Relaxed structures: Hg0.0625Zn0.9375Te/MgS on Zn0.52Cd0.48Se(110)

Each layer is strained to the substrate's lattice, and an alloy is one quasirandom cell.

Bulk Hg0.0625Zn0.9375Te, strained in its (110) plane (Hg0.0625Zn0.9375Te), relaxed in r2SCAN+rVV10:
{"group": "Pmm2", "cell": {"a": 8.304, "b": 8.935, "c": 11.744}, "sites": [["Hg", "1b", 0, 0.5, 0.9907], ["Te", "2e", 0.2511, 0, 0.1297], ["Te", "2e", 0.2518, 0, 0.626], ["Te", "2f", 0.2493, 0.5, 0.629], ["Te", "2f", 0.2604, 0.5, 0.1361], ["Te", "2g", 0, 0.2358, 0.8701], ["Te", "2g", 0, 0.2499, 0.3788], ["Te", "2h", 0.5, 0.2498, 0.3812], ["Te", "2h", 0.5, 0.2503, 0.879], ["Zn", "1a", 0, 0, 0.4963], ["Zn", "1a", 0, 0, 0.9999], ["Zn", "1b", 0, 0.5, 0.4962], ["Zn", "1c", 0.5, 0, 0.4953], ["Zn", "1c", 0.5, 0, 0.9964], ["Zn", "1d", 0.5, 0.5, 0.4982], ["Zn", "1d", 0.5, 0.5, 0.9967], ["Zn", "4i", 0.2518, 0.2485, 0.2488], ["Zn", "4i", 0.2537, 0.2484, 0.7438]]}

Bulk MgS, strained in its (110) plane (MgS), relaxed in r2SCAN+rVV10:
{"group": "Imm2", "cell": {"a": 3.869, "b": 4.152, "c": 5.872}, "sites": [["Mg", "2b", 0, 0.5, 0.2558], ["S", "2a", 0, 0, 0.4941]]}

A superlattice of the two layers (2 Hg, 32 Mg, 32 S, 32 Te and 30 Zn atoms), relaxed in r2SCAN:
128
Lattice="8.3043 0 0 0 11.744 0 0 0 33.3478" pbc="T T T"
Zn 4.152 6.036 1.041
Hg 0 0.213 1.089
Zn 4.152 0.181 1.051
Te 2.075 4.465 1.142
Te 6.229 4.465 1.142
Zn 0 6.042 1.062
Te 2.173 10.249 1.145
Te 6.132 10.249 1.145
Te 4.152 1.541 3.324
Te 0 7.42 3.328
Te 4.152 7.392 3.323
Te 0 1.654 3.448
Zn 2.113 3.145 3.4
Zn 6.192 3.145 3.4
Zn 2.091 8.955 3.409
Zn 6.213 8.955 3.409
Zn 0 0.148 5.578
Zn 4.152 0.167 5.571
Te 2.093 4.522 5.614
Te 6.211 4.522 5.614
Zn 0 6.042 5.569
Zn 4.152 6.065 5.569
Te 2.08 10.356 5.617
Te 6.224 10.356 5.617
Te 0 1.655 7.705
Te 4.152 1.547 7.816
Zn 2.108 3.133 7.837
Zn 6.196 3.133 7.837
Te 0 7.421 7.813
Te 4.152 7.403 7.814
Zn 2.087 8.951 7.838
Zn 6.217 8.951 7.839
Zn 4.152 0.161 10.044
Zn 0 6.038 10.044
Hg 0 0.245 10.077
Te 2.074 4.487 10.084
Te 6.23 4.487 10.085
Zn 4.152 6.031 10.051
Te 2.159 10.274 10.088
Te 6.145 10.274 10.088
Te 4.152 1.56 12.268
Te 0 7.428 12.275
Te 4.152 7.392 12.303
Zn 2.093 8.95 12.349
Zn 6.211 8.95 12.349
Te 0 1.669 12.439
Zn 2.11 3.146 12.352
Zn 6.194 3.146 12.353
Zn 4.152 0.182 14.489
Zn 0 6.055 14.494
Zn 4.152 6.072 14.544
Zn 0 0.171 14.557
Te 2.086 4.518 14.588
Te 6.218 4.518 14.588
Te 2.078 10.367 14.559
Te 6.226 10.367 14.559
Te 4.152 1.549 16.722
Te 0 7.428 16.725
Te 0 1.556 16.766
Zn 2.08 3.124 16.827
Zn 6.224 3.124 16.827
Te 4.152 7.444 16.755
Zn 2.071 9.003 16.824
Zn 6.233 9.003 16.824
S 2.077 4.346 18.838
S 6.227 4.346 18.838
S 2.075 10.218 18.839
S 6.229 10.218 18.839
Mg 0 5.689 18.888
Mg 4.152 5.688 18.9
Mg 0 11.557 18.911
Mg 4.152 11.56 18.891
Mg 2.076 2.762 20.738
Mg 6.228 2.762 20.738
Mg 2.076 8.631 20.737
Mg 6.228 8.631 20.737
S 0 1.381 20.796
S 4.152 1.377 20.788
S 0 7.248 20.787
S 4.152 7.25 20.794
S 2.077 4.304 22.676
S 6.228 4.304 22.676
Mg 0 5.706 22.712
Mg 4.152 5.705 22.714
S 2.076 10.173 22.676
S 6.228 10.173 22.676
Mg 0 11.575 22.71
Mg 4.152 11.578 22.714
S 0 1.373 24.625
S 4.152 1.369 24.643
Mg 2.076 2.774 24.614
Mg 6.228 2.774 24.614
S 0 7.241 24.641
S 4.152 7.241 24.638
Mg 2.077 8.644 24.614
Mg 6.227 8.644 24.614
S 2.077 4.306 26.547
S 6.227 4.306 26.547
S 2.076 10.177 26.546
S 6.228 10.177 26.546
Mg 0 11.578 26.548
Mg 0 5.709 26.577
Mg 4.152 5.71 26.572
Mg 4.152 11.582 26.58
S 0 1.363 28.47
S 4.152 1.358 28.527
Mg 2.075 2.765 28.473
Mg 6.229 2.765 28.473
S 0 7.238 28.518
S 4.152 7.249 28.503
Mg 2.074 8.644 28.476
Mg 6.23 8.644 28.476
S 2.086 4.324 30.385
S 6.218 4.324 30.385
Mg 4.152 5.701 30.432
S 2.075 10.173 30.412
S 6.23 10.173 30.412
Mg 0 11.567 30.411
Mg 0 5.689 30.456
Mg 4.152 11.561 30.473
S 0 1.5 32.193
Mg 2.091 2.769 32.284
Mg 6.213 2.769 32.284
Mg 2.079 8.585 32.29
Mg 6.225 8.585 32.29
S 4.152 1.397 32.384
S 0 7.249 32.379
S 4.152 7.238 32.36
